Relaxed structures: amorphous Mg0.8Nd0.2O1.1 on 4H-SiC

The learned potential PET-MAD made the insulator by melting and quenching. DFT then relaxed each cell, the stacks only partly.

A periodic stack with two interfaces, and hydrogen caps where the channel is cut (C120H24Mg40Nd10O67Si120), relaxed in r2SCAN:
381
Lattice="9.2284 5.328 0 -9.2284 5.328 0 0 0 44.2804" pbc="T T T"
Si 4.657 2.692 0.03
Si -6.14 5.308 0.021
Si 6.193 5.356 0.029
Si 1.581 8.007 0.024
C -3.041 1.799 0.618
C 0.04 1.783 0.581
C -7.673 4.445 0.642
C -4.594 4.441 0.62
C -1.52 4.445 0.595
C 1.576 4.434 0.552
C 4.641 4.463 0.618
C -6.116 7.102 0.595
C -3.059 7.096 0.618
C 0.02 7.098 0.578
C 3.109 7.113 0.621
C -1.519 9.757 0.619
Si -3.07 1.782 2.51
Si 0.009 1.78 2.49
Si -7.687 4.441 2.522
Si -4.611 4.439 2.511
Si -1.536 4.44 2.497
Si 1.545 4.436 2.478
Si 4.617 4.444 2.51
Si -6.148 7.104 2.504
Si -3.073 7.1 2.511
Si 0.002 7.101 2.494
Si 3.083 7.103 2.509
Si -1.534 9.763 2.51
C -1.538 0.888 3.142
C 1.538 0.888 3.142
C -6.152 3.552 3.142
C -3.076 3.552 3.142
C 0 3.552 3.142
C 3.076 3.552 3.142
C 6.152 3.552 3.142
C -4.614 6.216 3.142
C -1.538 6.216 3.142
C 1.538 6.216 3.142
C 4.614 6.216 3.142
C 0 8.88 3.142
Si -1.538 0.888 5.036
Si 1.538 0.888 5.036
Si -6.152 3.552 5.036
Si -3.076 3.552 5.036
Si 0 3.552 5.036
Si 3.076 3.552 5.036
Si 6.152 3.552 5.036
Si -4.614 6.216 5.036
Si -1.538 6.216 5.036
Si 1.538 6.216 5.036
Si 4.614 6.216 5.036
Si 0 8.88 5.036
C -3.076 1.776 5.666
C 0 1.776 5.666
C 3.076 1.776 5.666
C -7.69 4.44 5.666
C -4.614 4.44 5.666
C -1.538 4.44 5.666
C 1.538 4.44 5.666
C 4.614 4.44 5.666
C 7.69 4.44 5.666
C -3.076 7.104 5.666
C 0 7.104 5.666
C 3.076 7.104 5.666
Si -3.076 1.776 7.554
Si 0 1.776 7.554
Si 3.076 1.776 7.554
Si -7.69 4.44 7.554
Si -4.614 4.44 7.554
Si -1.538 4.44 7.554
Si 1.538 4.44 7.554
Si 4.614 4.44 7.554
Si 7.69 4.44 7.554
Si -3.076 7.104 7.554
Si 0 7.104 7.554
Si 3.076 7.104 7.554
C 0 0 8.178
C -4.614 2.664 8.178
C -1.538 2.664 8.178
C 1.538 2.664 8.178
C 4.614 2.664 8.178
C -6.152 5.328 8.178
C -3.076 5.328 8.178
C 0 5.328 8.178
C 3.076 5.328 8.178
C 6.152 5.328 8.178
C -1.538 7.992 8.178
C 1.538 7.992 8.178
Si 0 0 10.071
Si -4.614 2.664 10.071
Si -1.538 2.664 10.071
Si 1.538 2.664 10.071
Si 4.614 2.664 10.071
Si -6.152 5.328 10.071
Si -3.076 5.328 10.071
Si 0 5.328 10.071
Si 3.076 5.328 10.071
Si 6.152 5.328 10.071
Si -1.538 7.992 10.071
Si 1.538 7.992 10.071
C -3.076 1.776 10.702
C 0 1.776 10.702
C 3.076 1.776 10.702
C -7.69 4.44 10.702
C -4.614 4.44 10.702
C -1.538 4.44 10.702
C 1.538 4.44 10.702
C 4.614 4.44 10.702
C 7.69 4.44 10.702
C -3.076 7.104 10.702
C 0 7.104 10.702
C 3.076 7.104 10.702
H -3.076 1.776 11.772
H 0 1.776 11.772
H 3.076 1.776 11.772
H -7.69 4.44 11.772
H -4.614 4.44 11.772
H -1.538 4.44 11.772
H 1.538 4.44 11.772
H 4.614 4.44 11.772
H 7.69 4.44 11.772
H -3.076 7.104 11.772
H 0 7.104 11.772
H 3.076 7.104 11.772
H -3.076 1.776 15.632
H 0 1.776 15.632
H 3.076 1.776 15.632
H -7.69 4.44 15.632
H -4.614 4.44 15.632
H -1.538 4.44 15.632
H 1.538 4.44 15.632
H 4.614 4.44 15.632
H 7.69 4.44 15.632
H -3.076 7.104 15.632
H 0 7.104 15.632
H 3.076 7.104 15.632
C -3.076 1.776 16.702
C 0 1.776 16.702
C 3.076 1.776 16.702
C -7.69 4.44 16.702
C -4.614 4.44 16.702
C -1.538 4.44 16.702
C 1.538 4.44 16.702
C 4.614 4.44 16.702
C 7.69 4.44 16.702
C -3.076 7.104 16.702
C 0 7.104 16.702
C 3.076 7.104 16.702
Si 0 0 17.333
Si -4.614 2.664 17.333
Si -1.538 2.664 17.333
Si 1.538 2.664 17.333
Si 4.614 2.664 17.333
Si -6.152 5.328 17.333
Si -3.076 5.328 17.333
Si 0 5.328 17.333
Si 3.076 5.328 17.333
Si 6.152 5.328 17.333
Si -1.538 7.992 17.333
Si 1.538 7.992 17.333
C 0 0 19.227
C -4.614 2.664 19.227
C -1.538 2.664 19.227
C 1.538 2.664 19.227
C 4.614 2.664 19.227
C -6.152 5.328 19.227
C -3.076 5.328 19.227
C 0 5.328 19.227
C 3.076 5.328 19.227
C 6.152 5.328 19.227
C -1.538 7.992 19.227
C 1.538 7.992 19.227
Si -3.076 1.776 19.85
Si 0 1.776 19.85
Si 3.076 1.776 19.85
Si -7.69 4.44 19.85
Si -4.614 4.44 19.85
Si -1.538 4.44 19.85
Si 1.538 4.44 19.85
Si 4.614 4.44 19.85
Si 7.69 4.44 19.85
Si -3.076 7.104 19.85
Si 0 7.104 19.85
Si 3.076 7.104 19.85
C -3.076 1.776 21.738
C 0 1.776 21.738
C 3.076 1.776 21.738
C -7.69 4.44 21.738
C -4.614 4.44 21.738
C -1.538 4.44 21.738
C 1.538 4.44 21.738
C 4.614 4.44 21.738
C 7.69 4.44 21.738
C -3.076 7.104 21.738
C 0 7.104 21.738
C 3.076 7.104 21.738
Si -1.538 0.888 22.369
Si 1.538 0.888 22.369
Si -6.152 3.552 22.369
Si -3.076 3.552 22.369
Si 0 3.552 22.369
Si 3.076 3.552 22.369
Si 6.152 3.552 22.369
Si -4.614 6.216 22.369
Si -1.538 6.216 22.369
Si 1.538 6.216 22.369
Si 4.614 6.216 22.369
Si 0 8.88 22.369
C -1.538 0.888 24.262
C 1.538 0.888 24.262
C -6.152 3.552 24.262
C -3.076 3.552 24.262
C 0 3.552 24.262
C 3.076 3.552 24.262
C 6.152 3.552 24.262
C -4.614 6.216 24.262
C -1.538 6.216 24.262
C 1.538 6.216 24.262
C 4.614 6.216 24.262
C 0 8.88 24.262
Si -0.001 1.769 24.889
Si 3.069 1.775 24.884
Si -4.619 4.441 24.89
Si -1.538 4.441 24.902
Si 1.538 4.44 24.926
Si 4.603 4.443 24.895
Si -3.074 7.101 24.907
Si -0.005 7.093 24.922
Si 3.073 7.101 24.898
Si 6.142 7.102 24.895
Si -1.545 9.758 24.904
Si 1.533 9.768 24.888
C -0.016 1.751 26.772
C 3.049 1.77 26.765
C -4.642 4.443 26.783
C -1.557 4.421 26.814
C 4.569 4.445 26.782
C -3.092 7.088 26.809
C -0.024 7.068 26.845
C 3.048 7.105 26.788
C 6.109 7.097 26.793
C -1.577 9.736 26.795
C 1.508 9.768 26.785
C 1.526 4.431 26.855
Si -1.558 2.622 27.358
Si 1.524 2.637 27.443
Si 4.581 2.671 27.364
Si -6.185 5.336 27.378
Si -3.1 5.308 27.425
Si 6.105 5.302 27.406
Si 9.173 5.296 27.396
Si 1.51 7.996 27.397
Si 4.561 8.003 27.416
Si -0.029 5.276 27.497
Si 3.064 5.349 27.491
Si -1.565 7.963 27.506
O -1.548 2.559 29.011
O 4.53 2.64 28.984
O 6.042 5.302 29.028
O 1.511 8.046 29.048
O 1.456 2.535 29.075
O -4.748 2.787 29.081
O -3.16 5.222 29.09
O -6.204 5.378 29.065
O 3.061 5.523 29.148
O -1.525 7.915 29.141
O -0.114 10.578 29.052
O -0.023 5.147 29.198
Mg -4.645 6.275 29.842
Mg -3.033 3.315 30
Mg 1.406 6.285 29.979
Mg 1.301 0.833 30.101
Mg -0.057 3.244 30.099
Mg -6.382 3.696 30.133
Mg 7.545 6.088 30.108
Mg -0.172 8.929 30.334
Mg 4.232 6.601 30.466
Nd 5.219 3.893 30.773
Nd -1.708 6.314 31.057
O 6.014 6.929 31.165
O -0.041 1.696 31.354
O 7.387 4.311 31.411
O -7.606 4.688 31.366
O 0.465 7.216 31.398
O -3.963 6.995 31.503
O -2.352 4.14 31.638
O 3.441 7.97 31.736
O 3.597 5.081 32.025
Mg -4.101 3.33 32.556
Mg 1.562 8.381 32.599
Nd 7.178 6.036 33.075
O -1.518 6.44 33.327
Nd 1.27 0.775 33.436
Mg 2.513 4.104 33.488
Mg 3.772 6.484 33.467
Mg -4.296 6.644 33.456
O 0.144 9.367 33.74
O 3.039 2.228 33.778
O -4.169 4.755 33.93
Nd -1.696 4.143 34.014
O 5.474 7.343 33.964
Mg 0.218 6.49 34.234
Mg -1.735 8.433 34.209
O -0.534 1.889 34.329
O 0.7 4.587 34.345
O 2.062 7.301 34.386
O -3.574 7.688 34.911
O 3.663 4.871 34.975
O 6.877 4.961 35.098
O -6.9 4.901 35.549
Mg 3.889 2.916 35.559
Mg -5.028 4.214 35.592
Mg 0.848 8.886 35.555
O -0.711 7.594 35.692
Mg -1.572 1.325 36.026
Mg 2.561 6.138 35.958
O -1.772 3.554 36.18
Mg 5.269 5.277 36.311
Mg -2.64 7.774 36.573
Nd 0.565 3.532 36.672
O 2.742 2.47 37.145
O -0.016 1.309 37.244
O 1.149 5.713 37.214
O 3.818 6.366 37.408
O -4.503 4.101 37.542
Mg -0.165 7.068 37.472
O 5.369 3.641 37.563
Nd -7.356 5.65 37.674
O 6.502 6.36 37.663
O 0.734 8.842 37.69
Mg -2.411 4.433 37.823
O -2.013 6.417 37.851
Mg 5.03 7.526 38.416
O -0.721 3.715 38.725
Mg -1.22 1.749 38.82
Mg 3.865 3.041 38.78
Mg 6.177 4.843 38.97
Nd 2.353 6.089 39.161
Mg -4.984 4.76 39.35
Mg 0.272 9.034 39.589
O 2.239 3.884 39.883
O -3.121 4.542 39.926
Nd -2.262 6.674 39.984
O -4.779 6.765 39.953
O 0.213 6.998 39.999
O -1.701 9.174 40.044
O -7.026 4.659 40.064
O 3.801 7.647 40.081
O 0.086 1.367 40.296
O -2.749 1.637 40.315
O 4.789 4.505 40.363
Nd 0.181 3.622 40.823
Mg 4.807 6.303 41.395
Mg -3.037 3.396 41.498
Mg -7.742 5.975 41.484
Mg 2.999 8.731 41.547
Mg -1.397 0.89 41.583
Mg 3.32 3.744 41.551
Mg 6.268 3.786 41.644
Mg -4.685 6.27 41.857
Mg 0.112 7.129 41.959
O 1.749 2.591 42.517
O -4.571 2.694 42.613
O -1.475 2.697 42.588
O 4.72 2.726 42.632
O -9.201 5.314 42.644
O -6.157 5.266 42.623
O -3.156 5.29 42.587
O 0.005 5.309 42.579
O 3.247 5.403 42.58
O -1.59 7.924 42.593
O 6.262 5.42 42.662
O 1.605 8.033 42.666
Si -1.494 2.678 44.245
Si 1.594 2.651 44.188
Si -3.058 5.321 44.237
Si 0.022 5.301 44.227
Si 3.117 5.362 44.21
Si -4.583 2.673 44.272
Si -1.54 7.981 44.254
Si 0.022 10.641 44.266

A periodic stack with two interfaces, and hydrogen caps where the channel is cut (C120H24Mg40Nd10O67Si120), relaxed in r2SCAN:
381
Lattice="9.2284 5.328 0 -9.2284 5.328 0 0 0 43.9218" pbc="T T T"
Si 6.188 5.343 0.017
Si -3.118 5.358 0.022
Si 3.12 5.362 0.011
Si -1.527 8.015 0.001
Si -4.606 2.686 0.065
Si -6.172 5.348 0.061
C -3.053 1.802 0.619
C 0.011 1.79 0.583
C 3.068 1.803 0.626
C 7.694 4.446 0.645
C -7.706 4.454 0.626
C -1.547 4.477 0.598
C 1.547 4.473 0.577
C 4.632 4.456 0.621
C -3.08 7.127 0.614
C 0.011 7.131 0.627
C 3.086 7.122 0.646
C -4.625 4.46 0.656
Si -3.068 1.78 2.511
Si 0.003 1.776 2.491
Si 3.071 1.782 2.511
Si -4.614 4.443 2.534
Si -1.54 4.447 2.502
Si 1.54 4.445 2.496
Si 4.617 4.44 2.511
Si -3.077 7.107 2.509
Si 0.003 7.108 2.512
Si 3.077 7.104 2.525
Si -1.536 9.767 2.52
Si 1.531 9.769 2.513
C -1.538 0.888 3.142
C 1.538 0.888 3.142
C -6.152 3.552 3.142
C -3.076 3.552 3.142
C 0 3.552 3.142
C 3.076 3.552 3.142
C 6.152 3.552 3.142
C -4.614 6.216 3.142
C -1.538 6.216 3.142
C 1.538 6.216 3.142
C 4.614 6.216 3.142
C 0 8.88 3.142
Si -1.538 0.888 5.036
Si 1.538 0.888 5.036
Si -6.152 3.552 5.036
Si -3.076 3.552 5.036
Si 0 3.552 5.036
Si 3.076 3.552 5.036
Si 6.152 3.552 5.036
Si -4.614 6.216 5.036
Si -1.538 6.216 5.036
Si 1.538 6.216 5.036
Si 4.614 6.216 5.036
Si 0 8.88 5.036
C -3.076 1.776 5.666
C 0 1.776 5.666
C 3.076 1.776 5.666
C -7.69 4.44 5.666
C -4.614 4.44 5.666
C -1.538 4.44 5.666
C 1.538 4.44 5.666
C 4.614 4.44 5.666
C 7.69 4.44 5.666
C -3.076 7.104 5.666
C 0 7.104 5.666
C 3.076 7.104 5.666
Si -3.076 1.776 7.554
Si 0 1.776 7.554
Si 3.076 1.776 7.554
Si -7.69 4.44 7.554
Si -4.614 4.44 7.554
Si -1.538 4.44 7.554
Si 1.538 4.44 7.554
Si 4.614 4.44 7.554
Si 7.69 4.44 7.554
Si -3.076 7.104 7.554
Si 0 7.104 7.554
Si 3.076 7.104 7.554
C 0 0 8.178
C -4.614 2.664 8.178
C -1.538 2.664 8.178
C 1.538 2.664 8.178
C 4.614 2.664 8.178
C -6.152 5.328 8.178
C -3.076 5.328 8.178
C 0 5.328 8.178
C 3.076 5.328 8.178
C 6.152 5.328 8.178
C -1.538 7.992 8.178
C 1.538 7.992 8.178
Si 0 0 10.071
Si -4.614 2.664 10.071
Si -1.538 2.664 10.071
Si 1.538 2.664 10.071
Si 4.614 2.664 10.071
Si -6.152 5.328 10.071
Si -3.076 5.328 10.071
Si 0 5.328 10.071
Si 3.076 5.328 10.071
Si 6.152 5.328 10.071
Si -1.538 7.992 10.071
Si 1.538 7.992 10.071
C -3.076 1.776 10.702
C 0 1.776 10.702
C 3.076 1.776 10.702
C -7.69 4.44 10.702
C -4.614 4.44 10.702
C -1.538 4.44 10.702
C 1.538 4.44 10.702
C 4.614 4.44 10.702
C 7.69 4.44 10.702
C -3.076 7.104 10.702
C 0 7.104 10.702
C 3.076 7.104 10.702
H -3.076 1.776 11.772
H 0 1.776 11.772
H 3.076 1.776 11.772
H -7.69 4.44 11.772
H -4.614 4.44 11.772
H -1.538 4.44 11.772
H 1.538 4.44 11.772
H 4.614 4.44 11.772
H 7.69 4.44 11.772
H -3.076 7.104 11.772
H 0 7.104 11.772
H 3.076 7.104 11.772
H -3.076 1.776 15.632
H 0 1.776 15.632
H 3.076 1.776 15.632
H -7.69 4.44 15.632
H -4.614 4.44 15.632
H -1.538 4.44 15.632
H 1.538 4.44 15.632
H 4.614 4.44 15.632
H 7.69 4.44 15.632
H -3.076 7.104 15.632
H 0 7.104 15.632
H 3.076 7.104 15.632
C -3.076 1.776 16.702
C 0 1.776 16.702
C 3.076 1.776 16.702
C -7.69 4.44 16.702
C -4.614 4.44 16.702
C -1.538 4.44 16.702
C 1.538 4.44 16.702
C 4.614 4.44 16.702
C 7.69 4.44 16.702
C -3.076 7.104 16.702
C 0 7.104 16.702
C 3.076 7.104 16.702
Si 0 0 17.333
Si -4.614 2.664 17.333
Si -1.538 2.664 17.333
Si 1.538 2.664 17.333
Si 4.614 2.664 17.333
Si -6.152 5.328 17.333
Si -3.076 5.328 17.333
Si 0 5.328 17.333
Si 3.076 5.328 17.333
Si 6.152 5.328 17.333
Si -1.538 7.992 17.333
Si 1.538 7.992 17.333
C 0 0 19.227
C -4.614 2.664 19.227
C -1.538 2.664 19.227
C 1.538 2.664 19.227
C 4.614 2.664 19.227
C -6.152 5.328 19.227
C -3.076 5.328 19.227
C 0 5.328 19.227
C 3.076 5.328 19.227
C 6.152 5.328 19.227
C -1.538 7.992 19.227
C 1.538 7.992 19.227
Si -3.076 1.776 19.85
Si 0 1.776 19.85
Si 3.076 1.776 19.85
Si -7.69 4.44 19.85
Si -4.614 4.44 19.85
Si -1.538 4.44 19.85
Si 1.538 4.44 19.85
Si 4.614 4.44 19.85
Si 7.69 4.44 19.85
Si -3.076 7.104 19.85
Si 0 7.104 19.85
Si 3.076 7.104 19.85
C -3.076 1.776 21.738
C 0 1.776 21.738
C 3.076 1.776 21.738
C -7.69 4.44 21.738
C -4.614 4.44 21.738
C -1.538 4.44 21.738
C 1.538 4.44 21.738
C 4.614 4.44 21.738
C 7.69 4.44 21.738
C -3.076 7.104 21.738
C 0 7.104 21.738
C 3.076 7.104 21.738
Si -1.538 0.888 22.368
Si 1.538 0.888 22.368
Si -6.152 3.552 22.368
Si -3.076 3.552 22.368
Si 0 3.552 22.368
Si 3.076 3.552 22.368
Si 6.152 3.552 22.368
Si -4.614 6.216 22.368
Si -1.538 6.216 22.368
Si 1.538 6.216 22.368
Si 4.614 6.216 22.368
Si 0 8.88 22.368
C -1.538 0.888 24.262
C 1.538 0.888 24.262
C -6.152 3.552 24.262
C -3.076 3.552 24.262
C 0 3.552 24.262
C 3.076 3.552 24.262
C 6.152 3.552 24.262
C -4.614 6.216 24.262
C -1.538 6.216 24.262
C 1.538 6.216 24.262
C 4.614 6.216 24.262
C 0 8.88 24.262
Si -0.002 1.768 24.895
Si -4.614 4.436 24.889
Si -1.538 4.435 24.894
Si 1.536 4.436 24.89
Si 4.615 4.436 24.891
Si -6.153 7.098 24.892
Si -3.073 7.101 24.892
Si -0.001 7.101 24.894
Si 3.073 7.1 24.892
Si 6.152 7.099 24.89
Si -1.535 9.763 24.899
Si 1.536 9.763 24.897
C -0.007 1.744 26.786
C -4.615 4.416 26.777
C -1.54 4.414 26.786
C 1.53 4.417 26.777
C 4.614 4.416 26.782
C -6.157 7.077 26.785
C -3.071 7.084 26.782
C -0.005 7.084 26.784
C 3.067 7.082 26.781
C 6.149 7.077 26.779
C -1.531 9.744 26.794
C 1.532 9.743 26.79
Si -1.542 2.63 27.404
Si 1.524 2.637 27.388
Si -6.156 5.29 27.399
Si -3.079 5.304 27.396
Si -0.004 5.308 27.401
Si 3.068 5.298 27.394
Si 6.159 5.296 27.396
Si -4.612 7.96 27.385
Si -1.535 7.969 27.426
Si 1.527 7.966 27.409
Si 4.609 7.964 27.389
Si 0.003 10.627 27.442
O 1.507 2.615 29.034
O -6.156 5.26 29.049
O -3.08 5.299 29.041
O 3.056 5.277 29.038
O 6.175 5.273 29.049
O -4.608 7.932 29.033
O 4.599 7.939 29.035
O -1.559 2.602 29.053
O -0.015 5.309 29.052
O 1.509 7.945 29.063
O -1.521 7.96 29.08
O 0.018 10.606 29.098
Mg -6.192 7.043 30.036
Mg 4.642 4.342 30.101
Mg -1.575 4.412 30.063
Mg 3.042 7.035 30.052
Mg 6.13 7.013 30.07
Mg 0.053 1.741 30.236
Mg 1.47 4.322 30.162
Mg -4.666 4.402 30.178
Mg -3.103 7.066 30.155
Mg 0.006 7.056 30.19
Mg -1.502 9.758 30.214
Mg 1.611 9.685 30.261
O 3.083 3.529 31.208
O -3.215 3.49 31.289
O -0.154 3.548 31.283
O -4.515 6.098 31.301
O 4.614 6.08 31.285
O -7.599 6.175 31.339
O 3.043 8.622 31.348
O -3 8.856 31.329
O 1.493 6.038 31.402
O -1.558 6.208 31.415
O -1.46 0.867 31.459
O 0.062 8.745 31.518
Mg -1.723 2.724 32.3
Mg 3.067 5.215 32.311
Mg 4.564 7.839 32.328
Mg -1.704 7.878 32.515
Mg -0.163 5.166 32.555
Mg -3.068 5.341 32.649
Mg 1.674 7.652 32.745
Nd -5.64 7.3 32.895
Nd -8.869 5.303 33.068
Nd 5.88 4.993 33.158
O -1.631 4.295 33.544
O -2.948 1.861 33.664
O 3.336 6.782 33.656
O -3.382 7 33.844
O 3.737 4.083 33.928
O -1.477 9.272 33.942
O 0.45 6.373 34.046
O 1.411 8.954 34.271
O -6.928 6.194 34.418
Mg 4.719 7.334 34.881
O -4.453 3.925 34.956
Mg -6.339 4.468 35.138
O 0.676 3.454 35.297
Nd 2.157 5.108 35.335
Nd -1.597 3.025 35.35
Nd -0.213 7.981 35.48
Mg -3.623 7.488 35.694
Mg 1.252 1.688 35.774
O -0.528 0.799 35.891
O 5.323 5.995 36.082
Mg 7.054 5.135 36.488
O -2.306 8.458 36.731
Mg -4.236 4.445 36.797
O -6.175 4.189 37.142
O -2.443 3.889 37.345
O -4.145 6.422 37.334
O 0.302 6.564 37.343
O 2.805 4.776 37.544
O 1.743 1.542 37.595
Mg -0.08 0.794 38.068
Mg -5.906 5.998 38.233
Nd -1.814 6.037 38.169
O 7.16 6.047 38.273
Nd 4.768 6.258 38.311
Mg 1.641 5.924 38.594
Mg 1.857 3.195 38.653
Mg 2.04 8.971 38.742
Mg -4.108 8.202 38.918
Mg -1.904 2.729 38.98
O 0.344 9.903 39.289
O 0.026 2.335 39.501
O 3.421 2.223 39.725
O 2.547 7.292 39.68
O -2.555 7.42 39.84
O -3.599 2.321 39.947
O 5.011 4.634 39.886
O -5.988 4.856 39.867
O -1.667 4.645 40.04
O 1.562 4.639 40.069
Nd -1.76 9.612 40.651
Nd 1.359 0.801 40.792
Mg -0.016 3.747 41.051
Mg 3.256 3.734 41.139
Mg -4.814 6.313 41.236
Mg -2.995 3.587 41.329
Mg 1.658 6.24 41.326
Mg -1.719 6.265 41.343
Mg 4.898 6.287 41.322
Mg 3.136 8.788 41.274
O 1.559 2.768 42.207
O -0.019 5.466 42.24
O -4.586 2.717 42.326
O 4.515 2.653 42.273
O -1.458 2.833 42.251
O -6.167 5.314 42.339
O -3.246 5.375 42.255
O 3.23 5.43 42.258
O 6.248 5.368 42.312
O -1.509 7.974 42.289
O 1.66 7.964 42.283
O -0.104 10.578 42.257
Si -1.51 2.696 43.876
Si 1.544 2.693 43.871
Si 4.608 2.685 43.902
Si 9.203 5.324 43.897
Si -0.005 5.377 43.909
Si 1.549 8.013 43.917
